Relaxed crystal structures

NiGeSe (Pca21), relaxed in r2SCAN:
{"group": "Pca2_1", "cell": {"a": 5.793, "b": 5.831, "c": 5.774}, "sites": [["Ni", "4a", 0.0023, 0.25, 0], ["Ge", "4a", 0.1241, 0.3785, 0.3763], ["Se", "4a", 0.1224, 0.868, 0.1217]]}

FeSe (P4/nmm), no spin, relaxed in r2SCAN:
{"group": "P4/nmm", "origin": 2, "cell": {"a": 3.653, "c": 5.71}, "sites": [["Fe", "2a", 0.75, 0.25, 0], ["Se", "2c", 0.25, 0.25, 0.239]]}

RuSeS (Pca21), relaxed in r2SCAN:
{"group": "Pca2_1", "cell": {"a": 5.804, "b": 5.807, "c": 5.804}, "sites": [["Ru", "4a", 0.0074, 0.2605, 0], ["S", "4a", 0.1161, 0.3696, 0.3813], ["Se", "4a", 0.1167, 0.8636, 0.1141]]}

FeSeS (Pca21), relaxed in r2SCAN:
{"group": "Pca2_1", "cell": {"a": 5.589, "b": 5.593, "c": 5.59}, "sites": [["Fe", "4a", 0.0084, 0.262, 0], ["S", "4a", 0.1191, 0.3726, 0.3782], ["Se", "4a", 0.1194, 0.866, 0.1168]]}

FeSeS (P21/c), no spin, relaxed in r2SCAN:
{"group": "P2_1/c", "cell": {"a": 5.594, "b": 5.6, "c": 5.612, "beta": 89.26}, "sites": [["Fe", "2a", 0, 0, 0], ["Fe", "2d", 0.5, 0, 0.5], ["S", "4e", 0.384, 0.3846, 0.3876], ["Se", "4e", 0.8777, 0.1223, 0.6251]]}
